Relaxed structures from a DFT study of Ni on Rh's site at the coherent twin boundary on (111) in Rh (Fm-3m)

They can include metastable forms and reference structures, such as a clean host or a free molecule. Learned potentials proposed many of the starting structures, and made any amorphous part.

A guest at one site (NiRh191, net moment 2.5 μB), relaxed in r2SCAN:
192
Lattice="8.0634 -4.6554 0 0 9.3109 0 0 0 35.1183" pbc="T T T"
Rh 4.031 -2.327 0.002
Rh 6.72 -2.328 0.002
Rh -0.001 0 0.002
Rh 2.688 0 0.002
Rh 5.376 0 0.002
Rh 1.344 2.327 0.002
Rh 4.031 2.327 0.002
Rh 6.719 2.328 0.002
Rh 0 4.655 0.002
Rh 2.688 4.656 0.002
Rh 5.376 4.655 0.002
Rh 1.344 6.983 0.002
Rh 5.376 -3.104 2.197
Rh 1.343 -0.776 2.197
Rh 4.032 -0.776 2.197
Rh 6.722 -0.777 2.203
Rh 0 1.551 2.197
Rh 2.688 1.552 2.2
Rh 5.376 1.551 2.197
Rh 1.344 3.88 2.197
Rh 4.031 3.88 2.197
Rh 6.717 3.878 2.203
Rh 0 6.207 2.197
Rh 2.688 6.21 2.203
Rh 6.72 -3.878 4.396
Rh 2.688 -1.551 4.396
Rh 5.374 -1.552 4.396
Rh 1.345 0.776 4.396
Rh 4.031 0.776 4.396
Rh 6.719 0.777 4.396
Rh 0.001 3.103 4.396
Rh 2.688 3.103 4.396
Rh 5.375 3.103 4.396
Rh 1.343 5.43 4.396
Rh 4.032 5.43 4.396
Rh 0.001 7.759 4.396
Rh 4.03 -2.326 6.584
Rh 6.722 -2.326 6.584
Rh 0.004 0.002 6.583
Rh 2.688 0.01 6.591
Rh 5.372 0.002 6.583
Rh 1.353 2.323 6.591
Rh 4.023 2.323 6.591
Rh 6.717 2.329 6.584
Rh 0 4.653 6.584
Rh 2.688 4.651 6.583
Rh 5.376 4.653 6.584
Rh 1.346 6.985 6.584
Rh 5.376 -3.104 8.777
Rh 1.352 -0.756 8.777
Rh 4.024 -0.756 8.777
Rh 6.718 -0.775 8.777
Rh 0.022 1.549 8.777
Rh 5.354 1.549 8.777
Ni 2.688 1.552 8.777
Rh 1.358 3.863 8.777
Rh 4.018 3.863 8.777
Rh 6.721 3.88 8.777
Rh 0 6.207 8.777
Rh 2.688 6.206 8.777
Rh 4.03 -2.326 10.971
Rh 6.722 -2.326 10.971
Rh 0.004 0.002 10.972
Rh 2.688 0.01 10.963
Rh 5.372 0.002 10.972
Rh 1.353 2.323 10.963
Rh 4.023 2.323 10.963
Rh 6.717 2.329 10.971
Rh 0 4.653 10.971
Rh 2.688 4.651 10.972
Rh 5.376 4.653 10.971
Rh 1.346 6.985 10.971
Rh 6.72 -3.878 13.159
Rh 2.688 -1.551 13.159
Rh 5.374 -1.552 13.159
Rh 1.345 0.776 13.159
Rh 4.031 0.776 13.159
Rh 6.719 0.777 13.159
Rh 0.001 3.103 13.159
Rh 2.688 3.103 13.159
Rh 5.375 3.103 13.159
Rh 1.343 5.43 13.159
Rh 4.032 5.43 13.159
Rh 0.001 7.759 13.159
Rh 5.376 -3.104 15.357
Rh 1.343 -0.776 15.358
Rh 4.032 -0.776 15.358
Rh 6.722 -0.777 15.352
Rh 0 1.551 15.358
Rh 2.688 1.552 15.355
Rh 5.376 1.551 15.358
Rh 1.344 3.88 15.358
Rh 4.031 3.88 15.358
Rh 6.717 3.878 15.352
Rh 0 6.207 15.357
Rh 2.688 6.21 15.352
Rh 4.031 -2.327 17.552
Rh 6.72 -2.328 17.552
Rh -0.001 0 17.552
Rh 2.688 0 17.553
Rh 5.376 0 17.552
Rh 1.344 2.327 17.553
Rh 4.031 2.327 17.553
Rh 6.719 2.328 17.552
Rh 0 4.655 17.552
Rh 2.688 4.656 17.552
Rh 5.376 4.655 17.552
Rh 1.344 6.983 17.552
Rh 6.719 -3.88 19.748
Rh 2.688 -1.552 19.749
Rh 5.376 -1.552 19.748
Rh 1.344 0.776 19.75
Rh 4.031 0.776 19.75
Rh 6.72 0.776 19.748
Rh 0 3.104 19.749
Rh 2.688 3.103 19.75
Rh 5.376 3.104 19.749
Rh 1.344 5.431 19.748
Rh 4.032 5.431 19.748
Rh 0 7.759 19.748
Rh 5.376 -3.104 21.946
Rh 1.344 -0.776 21.947
Rh 4.032 -0.776 21.947
Rh 6.719 -0.776 21.946
Rh 0 1.552 21.947
Rh 2.688 1.552 21.946
Rh 5.376 1.552 21.947
Rh 1.344 3.88 21.947
Rh 4.032 3.88 21.947
Rh 6.72 3.88 21.946
Rh 0 6.207 21.946
Rh 2.688 6.207 21.946
Rh 4.032 -2.328 24.135
Rh 6.72 -2.328 24.135
Rh 0 0 24.135
Rh 2.688 0 24.135
Rh 5.376 0 24.135
Rh 1.344 2.328 24.135
Rh 4.032 2.328 24.135
Rh 6.72 2.328 24.135
Rh 0 4.655 24.135
Rh 2.688 4.656 24.135
Rh 5.376 4.655 24.135
Rh 1.344 6.983 24.135
Rh 6.72 -3.879 26.336
Rh 2.688 -1.552 26.336
Rh 5.375 -1.552 26.336
Rh 1.344 0.776 26.336
Rh 4.032 0.776 26.336
Rh 6.72 0.776 26.336
Rh 0 3.104 26.336
Rh 2.688 3.104 26.336
Rh 5.376 3.104 26.336
Rh 1.344 5.431 26.336
Rh 4.032 5.431 26.336
Rh 0 7.759 26.336
Rh 4.032 -2.328 28.538
Rh 6.72 -2.328 28.538
Rh 0 0 28.538
Rh 2.688 0 28.538
Rh 5.376 0 28.538
Rh 1.344 2.328 28.538
Rh 4.032 2.328 28.538
Rh 6.72 2.328 28.538
Rh 0 4.655 28.538
Rh 2.688 4.656 28.538
Rh 5.376 4.655 28.538
Rh 1.344 6.983 28.538
Rh 5.376 -3.104 30.726
Rh 1.344 -0.776 30.726
Rh 4.032 -0.776 30.726
Rh 6.719 -0.776 30.727
Rh 0 1.552 30.726
Rh 2.688 1.552 30.726
Rh 5.376 1.552 30.726
Rh 1.344 3.88 30.726
Rh 4.032 3.88 30.726
Rh 6.72 3.88 30.727
Rh 0 6.207 30.726
Rh 2.688 6.207 30.727
Rh 6.719 -3.88 32.924
Rh 2.688 -1.552 32.924
Rh 5.376 -1.552 32.924
Rh 1.344 0.776 32.923
Rh 4.031 0.776 32.923
Rh 6.72 0.776 32.924
Rh 0 3.104 32.924
Rh 2.688 3.103 32.923
Rh 5.376 3.104 32.924
Rh 1.344 5.431 32.924
Rh 4.032 5.431 32.924
Rh 0 7.759 32.924

A guest at one site (NiRh191, net moment 2.7 μB), relaxed in r2SCAN:
192
Lattice="8.0634 -4.6554 0 0 9.3109 0 0 0 35.1183" pbc="T T T"
Rh 4.034 -2.329 0.008
Rh 6.72 -2.327 0.001
Rh 0 0 0.004
Rh 2.688 -0.001 0.001
Rh 5.376 0 0.002
Rh 1.343 2.329 0.001
Rh 4.029 2.326 0.008
Rh 6.719 2.328 0.001
Rh 0 4.658 0.008
Rh 2.688 4.655 0.002
Rh 5.375 4.655 0.001
Rh 1.345 6.983 0.001
Rh 5.377 -3.105 2.2
Rh 1.342 -0.775 2.199
Rh 4.03 -0.774 2.199
Rh 6.719 -0.778 2.199
Rh 0 1.55 2.199
Rh 2.686 1.551 2.2
Rh 5.378 1.552 2.199
Rh 1.345 3.877 2.199
Rh 4.033 3.881 2.199
Rh 6.721 3.88 2.199
Rh 0 6.209 2.2
Rh 2.686 6.208 2.199
Rh 6.728 -3.884 4.404
Rh 2.685 -1.55 4.396
Rh 5.375 -1.554 4.395
Rh 1.336 0.771 4.404
Rh 4.031 0.778 4.395
Rh 6.722 0.776 4.395
Rh 0 3.1 4.396
Rh 2.689 3.102 4.395
Rh 5.379 3.105 4.396
Rh 1.342 5.431 4.395
Rh 4.033 5.433 4.395
Rh 0 7.768 4.404
Rh 4.032 -2.328 6.579
Rh 6.73 -2.346 6.578
Ni 0 0 6.572
Rh 2.667 0 6.578
Rh 5.376 0 6.578
Rh 1.333 2.309 6.578
Rh 4.032 2.328 6.579
Rh 6.73 2.346 6.578
Rh 0 4.655 6.579
Rh 2.688 4.655 6.578
Rh 5.397 4.656 6.578
Rh 1.333 7.001 6.578
Rh 5.376 -3.104 8.771
Rh 1.331 -0.768 8.758
Rh 4.03 -0.778 8.774
Rh 6.723 -0.777 8.774
Rh 0 1.537 8.758
Rh 2.687 1.552 8.771
Rh 5.375 1.555 8.774
Rh 1.341 3.879 8.774
Rh 4.034 3.877 8.774
Rh 6.733 3.887 8.758
Rh 0 6.208 8.771
Rh 2.689 6.21 8.774
Rh 4.032 -2.328 10.974
Rh 6.721 -2.328 10.971
Rh 0 0 10.961
Rh 2.687 -0.001 10.971
Rh 5.376 0 10.972
Rh 1.343 2.327 10.971
Rh 4.031 2.327 10.974
Rh 6.719 2.329 10.971
Rh 0 4.656 10.974
Rh 2.688 4.655 10.972
Rh 5.377 4.655 10.971
Rh 1.344 6.984 10.971
Rh 6.72 -3.88 13.159
Rh 2.687 -1.551 13.161
Rh 5.376 -1.552 13.159
Rh 1.343 0.775 13.159
Rh 4.031 0.775 13.159
Rh 6.72 0.777 13.159
Rh 0 3.103 13.161
Rh 2.687 3.103 13.159
Rh 5.376 3.104 13.161
Rh 1.344 5.432 13.159
Rh 4.033 5.431 13.159
Rh 0 7.76 13.159
Rh 5.376 -3.104 15.356
Rh 1.344 -0.776 15.358
Rh 4.032 -0.776 15.357
Rh 6.72 -0.776 15.357
Rh 0 1.552 15.358
Rh 2.687 1.552 15.356
Rh 5.375 1.552 15.357
Rh 1.344 3.88 15.357
Rh 4.031 3.879 15.357
Rh 6.72 3.88 15.358
Rh 0 6.208 15.356
Rh 2.688 6.207 15.357
Rh 4.032 -2.328 17.553
Rh 6.72 -2.328 17.554
Rh 0 0 17.554
Rh 2.688 0 17.554
Rh 5.376 0 17.553
Rh 1.344 2.328 17.554
Rh 4.031 2.328 17.553
Rh 6.719 2.328 17.554
Rh 0 4.656 17.553
Rh 2.688 4.655 17.553
Rh 5.376 4.655 17.554
Rh 1.344 6.983 17.554
Rh 5.376 -1.552 19.75
Rh 4.032 0.776 19.75
Rh 6.719 0.776 19.75
Rh 2.688 3.104 19.75
Rh 1.344 5.431 19.75
Rh 4.032 5.431 19.75
Rh 6.719 -3.88 19.75
Rh 2.688 -1.552 19.75
Rh 1.344 0.776 19.75
Rh 0 3.104 19.75
Rh 5.376 3.104 19.75
Rh 0 7.759 19.75
Rh 5.376 -3.104 21.948
Rh 1.344 -0.776 21.948
Rh 4.032 -0.776 21.948
Rh 6.72 -0.776 21.948
Rh 0 1.552 21.948
Rh 2.688 1.552 21.948
Rh 5.376 1.552 21.948
Rh 1.344 3.88 21.948
Rh 4.032 3.88 21.948
Rh 6.719 3.879 21.948
Rh 0 6.207 21.948
Rh 2.688 6.207 21.948
Rh 4.032 -2.328 24.136
Rh 6.72 -2.328 24.136
Rh 0 0 24.136
Rh 2.688 0 24.136
Rh 5.376 0 24.136
Rh 1.344 2.328 24.136
Rh 4.032 2.328 24.136
Rh 6.72 2.328 24.136
Rh 0 4.655 24.136
Rh 2.688 4.655 24.136
Rh 5.376 4.655 24.136
Rh 1.344 6.983 24.136
Rh 6.719 -3.879 26.338
Rh 2.688 -1.552 26.337
Rh 5.376 -1.552 26.338
Rh 1.344 0.776 26.338
Rh 4.032 0.776 26.338
Rh 6.719 0.776 26.338
Rh 0 3.104 26.337
Rh 2.688 3.104 26.338
Rh 5.376 3.104 26.337
Rh 1.344 5.431 26.338
Rh 4.032 5.431 26.338
Rh 0 7.759 26.338
Rh 4.032 -2.328 28.54
Rh 6.719 -2.328 28.538
Rh 0 0 28.539
Rh 2.688 0 28.538
Rh 5.376 0 28.539
Rh 1.344 2.328 28.538
Rh 4.032 2.328 28.54
Rh 6.72 2.327 28.538
Rh 0 4.655 28.54
Rh 2.688 4.655 28.539
Rh 5.375 4.656 28.538
Rh 1.344 6.983 28.538
Rh 5.376 -3.104 30.728
Rh 1.344 -0.776 30.726
Rh 4.032 -0.776 30.728
Rh 6.72 -0.776 30.728
Rh 0 1.552 30.726
Rh 2.688 1.552 30.728
Rh 5.376 1.552 30.728
Rh 1.344 3.88 30.728
Rh 4.032 3.88 30.728
Rh 6.72 3.88 30.726
Rh 0 6.207 30.728
Rh 2.688 6.207 30.728
Rh 6.72 -3.88 32.925
Rh 2.688 -1.552 32.925
Rh 5.376 -1.552 32.925
Rh 1.344 0.776 32.925
Rh 4.031 0.776 32.925
Rh 6.72 0.776 32.925
Rh 0 3.104 32.925
Rh 2.688 3.103 32.925
Rh 5.375 3.103 32.925
Rh 1.344 5.432 32.925
Rh 4.032 5.431 32.925
Rh 0 7.759 32.925

A guest at one site (NiRh191, net moment 2.5 μB), relaxed in r2SCAN:
192
Lattice="8.0634 -4.6554 0 0 9.3109 0 0 0 35.1183" pbc="T T T"
Rh 4.03 -2.327 0.003
Rh 6.722 -2.329 0.005
Rh 0.001 0.001 0.003
Rh 2.686 0.001 0.003
Rh 5.374 0.002 0.003
Rh 1.344 2.326 0.003
Rh 4.029 2.326 0.005
Rh 6.722 2.328 0.003
Rh -0.001 4.653 0.003
Rh 2.689 4.653 0.003
Rh 5.377 4.657 0.003
Rh 1.344 6.986 0.005
Rh 5.377 -3.101 2.198
Rh 1.344 -0.766 2.208
Rh 4.028 -0.774 2.199
Rh 6.718 -0.778 2.198
Rh 0.008 1.547 2.208
Rh 2.679 1.547 2.208
Rh 5.375 1.554 2.198
Rh 1.344 3.876 2.199
Rh 4.033 3.877 2.198
Rh 6.723 3.881 2.199
Rh 0.003 6.207 2.198
Rh 2.685 6.207 2.198
Rh 6.74 -3.879 4.389
Rh 5.375 -1.552 4.39
Rh 2.678 -1.534 4.389
Ni 1.344 0.776 4.388
Rh 4.012 0.776 4.389
Rh 6.72 0.776 4.39
Rh 0.01 3.086 4.389
Rh 2.678 3.086 4.389
Rh 5.376 3.104 4.39
Rh 1.344 5.431 4.39
Rh 4.032 5.431 4.39
Rh 0.01 7.776 4.389
Rh 4.033 -2.325 6.572
Rh 6.722 -2.329 6.571
Rh 0.011 0.006 6.561
Rh 2.677 0.006 6.561
Rh 5.374 -0.002 6.572
Rh 1.344 2.315 6.561
Rh 4.029 2.326 6.571
Rh 6.719 2.33 6.572
Rh 0.003 4.655 6.572
Rh 2.685 4.655 6.572
Rh 5.377 4.653 6.572
Rh 1.344 6.986 6.571
Rh 5.376 -3.104 8.772
Rh 1.344 -0.776 8.773
Rh 4.027 -0.773 8.771
Rh 6.72 -0.776 8.772
Rh 0 1.552 8.773
Rh 2.688 1.552 8.773
Rh 5.375 1.551 8.772
Rh 1.344 3.874 8.771
Rh 4.031 3.879 8.772
Rh 6.725 3.883 8.771
Rh 0 6.208 8.772
Rh 2.688 6.208 8.772
Rh 4.032 -2.327 10.971
Rh 6.719 -2.328 10.974
Rh 0 0 10.974
Rh 2.687 0 10.974
Rh 5.375 -0.001 10.971
Rh 1.344 2.327 10.974
Rh 4.032 2.328 10.974
Rh 6.719 2.329 10.971
Rh 0.001 4.655 10.971
Rh 2.687 4.655 10.971
Rh 5.376 4.655 10.971
Rh 1.344 6.983 10.974
Rh 6.719 -3.879 13.161
Rh 2.688 -1.552 13.161
Rh 5.375 -1.552 13.16
Rh 1.344 0.776 13.162
Rh 4.032 0.776 13.161
Rh 6.72 0.776 13.16
Rh 0 3.104 13.161
Rh 2.688 3.104 13.161
Rh 5.376 3.104 13.16
Rh 1.344 5.431 13.16
Rh 4.032 5.431 13.16
Rh 0 7.759 13.161
Rh 5.376 -3.104 15.358
Rh 1.344 -0.776 15.359
Rh 4.032 -0.776 15.358
Rh 6.72 -0.776 15.358
Rh 0 1.552 15.359
Rh 2.688 1.552 15.359
Rh 5.376 1.552 15.358
Rh 1.344 3.88 15.358
Rh 4.032 3.879 15.358
Rh 6.719 3.879 15.358
Rh 0 6.207 15.358
Rh 2.688 6.207 15.358
Rh 4.032 -2.328 17.555
Rh 6.72 -2.328 17.555
Rh 0 0 17.555
Rh 2.688 0 17.555
Rh 5.376 0 17.555
Rh 1.344 2.328 17.555
Rh 4.032 2.328 17.555
Rh 6.72 2.328 17.555
Rh 0 4.655 17.555
Rh 2.688 4.655 17.555
Rh 5.376 4.655 17.555
Rh 1.344 6.983 17.555
Rh 6.72 -3.88 19.751
Rh 2.688 -1.552 19.751
Rh 5.376 -1.552 19.751
Rh 1.344 0.776 19.752
Rh 4.032 0.776 19.751
Rh 6.72 0.776 19.751
Rh 0 3.104 19.751
Rh 2.688 3.104 19.751
Rh 5.376 3.104 19.751
Rh 1.344 5.431 19.751
Rh 4.032 5.431 19.751
Rh 0 7.759 19.751
Rh 5.376 -3.104 21.949
Rh 1.344 -0.776 21.949
Rh 4.032 -0.776 21.949
Rh 6.72 -0.776 21.949
Rh 0 1.552 21.949
Rh 2.688 1.552 21.949
Rh 5.376 1.552 21.949
Rh 1.344 3.88 21.949
Rh 4.032 3.879 21.949
Rh 6.72 3.88 21.949
Rh 0 6.207 21.949
Rh 2.688 6.207 21.949
Rh 4.032 -2.328 24.137
Rh 6.719 -2.328 24.137
Rh 0 0 24.137
Rh 2.688 0 24.137
Rh 5.376 0 24.137
Rh 1.344 2.328 24.137
Rh 4.032 2.328 24.137
Rh 6.72 2.328 24.137
Rh 0 4.655 24.137
Rh 2.688 4.655 24.137
Rh 5.376 4.655 24.137
Rh 1.344 6.983 24.137
Rh 6.719 -3.88 26.338
Rh 2.688 -1.552 26.338
Rh 5.375 -1.552 26.339
Rh 1.344 0.776 26.339
Rh 4.032 0.776 26.338
Rh 6.72 0.776 26.339
Rh 0 3.104 26.338
Rh 2.688 3.104 26.338
Rh 5.376 3.104 26.339
Rh 1.344 5.431 26.339
Rh 4.032 5.431 26.339
Rh 0 7.759 26.338
Rh 4.032 -2.328 28.54
Rh 6.72 -2.328 28.54
Rh 0 0 28.539
Rh 2.688 0 28.539
Rh 5.376 0 28.54
Rh 1.344 2.327 28.539
Rh 4.032 2.328 28.54
Rh 6.719 2.328 28.54
Rh 0 4.656 28.54
Rh 2.688 4.656 28.54
Rh 5.375 4.655 28.54
Rh 1.344 6.983 28.54
Rh 5.376 -3.104 30.729
Rh 1.344 -0.776 30.728
Rh 4.032 -0.776 30.728
Rh 6.72 -0.776 30.729
Rh 0 1.552 30.728
Rh 2.687 1.552 30.728
Rh 5.375 1.552 30.729
Rh 1.344 3.88 30.728
Rh 4.032 3.879 30.729
Rh 6.719 3.879 30.728
Rh 0 6.208 30.729
Rh 2.688 6.208 30.729
Rh 2.689 -1.552 32.924
Rh 5.378 -1.553 32.93
Rh 1.344 0.776 32.926
Rh 4.032 0.775 32.924
Rh 6.72 0.776 32.924
Rh 0 3.104 32.924
Rh 2.687 3.104 32.924
Rh 5.373 3.102 32.93
Rh 8.063 3.104 32.924
Rh 1.344 5.434 32.93
Rh 4.032 5.431 32.924
Rh 6.719 5.431 32.924

A guest at one site (NiRh191, net moment 2.2 μB), relaxed in r2SCAN:
192
Lattice="8.0634 -4.6554 0 0 9.3109 0 0 0 35.1183" pbc="T T T"
Rh 6.721 -2.326 0.002
Rh 0.003 0.002 0.004
Rh 2.688 0.01 0.013
Rh 5.373 0.002 0.004
Rh 8.062 -0.002 0.002
Rh 1.353 2.323 0.013
Rh 4.023 2.323 0.013
Rh 6.718 2.33 0.002
Rh 2.688 4.652 0.004
Rh 5.377 4.653 0.002
Rh 1.346 6.983 0.002
Rh 4.029 6.983 0.002
Rh 5.376 -3.104 2.193
Rh 1.354 -0.758 2.193
Rh 4.022 -0.758 2.193
Rh 6.72 -0.776 2.193
Rh 0.02 1.552 2.193
Ni 2.688 1.552 2.193
Rh 5.355 1.552 2.193
Rh 1.354 3.862 2.193
Rh 4.022 3.862 2.193
Rh 6.719 3.88 2.193
Rh 0 6.207 2.193
Rh 2.688 6.207 2.193
Rh 2.688 -1.548 4.383
Rh 5.377 -1.55 4.385
Rh 1.352 0.781 4.374
Rh 4.024 0.781 4.374
Rh 6.718 0.774 4.385
Rh 0.003 3.102 4.383
Rh 2.688 3.094 4.374
Rh 5.372 3.102 4.383
Rh 8.062 3.106 4.385
Rh 1.346 5.431 4.385
Rh 4.029 5.431 4.385
Rh 6.721 5.429 4.385
Rh 4.032 -2.326 6.572
Rh 6.721 -2.329 6.572
Rh 0.002 0.001 6.57
Rh 2.688 0.002 6.571
Rh 5.374 0.001 6.57
Rh 1.346 2.327 6.571
Rh 4.03 2.327 6.571
Rh 6.718 2.326 6.572
Rh 0.002 4.655 6.572
Rh 2.688 4.653 6.57
Rh 5.373 4.655 6.572
Rh 1.343 6.985 6.572
Rh 5.376 -3.104 8.774
Rh 1.345 -0.776 8.774
Rh 4.031 -0.776 8.774
Rh 6.717 -0.774 8.768
Rh 0 1.553 8.774
Rh 2.688 1.552 8.771
Rh 5.375 1.553 8.774
Rh 1.343 3.879 8.774
Rh 4.032 3.879 8.774
Rh 6.722 3.881 8.768
Rh 0 6.207 8.774
Rh 2.688 6.204 8.768
Rh 6.719 -2.327 10.973
Rh 0 0 10.973
Rh 2.688 0 10.974
Rh 5.375 0 10.973
Rh 8.063 0 10.973
Rh 1.344 2.328 10.974
Rh 4.032 2.328 10.974
Rh 6.72 2.328 10.973
Rh 2.688 4.655 10.973
Rh 5.376 4.655 10.973
Rh 1.344 6.982 10.973
Rh 4.031 6.982 10.973
Rh 6.719 -3.879 13.162
Rh 2.688 -1.552 13.162
Rh 5.376 -1.552 13.162
Rh 1.344 0.776 13.162
Rh 4.032 0.776 13.162
Rh 6.72 0.776 13.162
Rh 0 3.104 13.162
Rh 2.688 3.104 13.162
Rh 5.376 3.104 13.162
Rh 1.344 5.431 13.162
Rh 4.032 5.431 13.162
Rh 0 7.759 13.162
Rh 5.376 -3.104 15.36
Rh 1.344 -0.776 15.36
Rh 4.032 -0.776 15.36
Rh 6.719 -0.776 15.359
Rh 0 1.552 15.36
Rh 2.688 1.552 15.359
Rh 5.376 1.552 15.36
Rh 1.344 3.879 15.36
Rh 4.032 3.879 15.36
Rh 6.72 3.88 15.359
Rh 0 6.207 15.36
Rh 2.688 6.207 15.359
Rh 4.032 -2.328 17.556
Rh 6.72 -2.328 17.556
Rh 0 0 17.556
Rh 2.688 0 17.556
Rh 5.376 0 17.556
Rh 1.344 2.328 17.556
Rh 4.032 2.328 17.556
Rh 6.72 2.328 17.556
Rh 0 4.655 17.556
Rh 2.688 4.656 17.556
Rh 5.376 4.655 17.556
Rh 1.344 6.983 17.556
Rh 6.72 -3.88 19.752
Rh 2.688 -1.552 19.752
Rh 5.376 -1.552 19.752
Rh 1.344 0.776 19.752
Rh 4.032 0.776 19.752
Rh 6.719 0.776 19.752
Rh 0 3.104 19.752
Rh 2.688 3.104 19.752
Rh 5.376 3.104 19.752
Rh 1.344 5.431 19.752
Rh 4.032 5.431 19.752
Rh 0 7.759 19.752
Rh 5.376 -3.104 21.95
Rh 1.344 -0.776 21.95
Rh 4.032 -0.776 21.95
Rh 6.72 -0.776 21.95
Rh 0 1.552 21.95
Rh 2.688 1.552 21.949
Rh 5.376 1.552 21.95
Rh 1.344 3.88 21.95
Rh 4.032 3.88 21.95
Rh 6.72 3.88 21.95
Rh 0 6.207 21.95
Rh 2.688 6.207 21.95
Rh 4.032 -2.328 24.138
Rh 6.719 -2.328 24.138
Rh 0 0 24.138
Rh 2.688 0 24.138
Rh 5.376 0 24.138
Rh 1.344 2.328 24.138
Rh 4.032 2.328 24.138
Rh 6.72 2.328 24.138
Rh 0 4.655 24.138
Rh 2.688 4.655 24.138
Rh 5.376 4.655 24.138
Rh 1.344 6.983 24.138
Rh 6.719 -3.879 26.34
Rh 2.688 -1.552 26.34
Rh 5.376 -1.552 26.34
Rh 1.344 0.776 26.338
Rh 4.032 0.776 26.338
Rh 6.72 0.776 26.34
Rh 0 3.104 26.34
Rh 2.688 3.104 26.338
Rh 5.376 3.104 26.34
Rh 1.344 5.431 26.34
Rh 4.032 5.431 26.34
Rh 0 7.759 26.34
Rh 4.031 -2.328 28.541
Rh 6.72 -2.328 28.541
Rh -0.001 0 28.541
Rh 2.688 0.001 28.541
Rh 5.376 0 28.541
Rh 1.344 2.327 28.541
Rh 4.031 2.327 28.541
Rh 6.719 2.328 28.541
Rh 0 4.655 28.541
Rh 2.688 4.656 28.541
Rh 5.376 4.655 28.541
Rh 1.344 6.983 28.541
Rh 5.376 -3.104 30.728
Rh 1.343 -0.776 30.728
Rh 4.033 -0.776 30.728
Rh 6.722 -0.777 30.733
Rh 0 1.551 30.728
Rh 2.688 1.552 30.73
Rh 5.376 1.551 30.728
Rh 1.344 3.88 30.728
Rh 4.031 3.88 30.728
Rh 6.717 3.878 30.733
Rh 0 6.207 30.728
Rh 2.688 6.21 30.733
Rh 6.721 -3.878 32.926
Rh 5.373 -1.551 32.926
Rh 2.688 -1.549 32.927
Rh 1.345 0.777 32.926
Rh 4.03 0.777 32.926
Rh 6.718 0.778 32.926
Rh 0.002 3.102 32.927
Rh 2.688 3.102 32.926
Rh 5.373 3.102 32.927
Rh 1.343 5.429 32.926
Rh 4.032 5.429 32.926
Rh 0.002 7.759 32.926
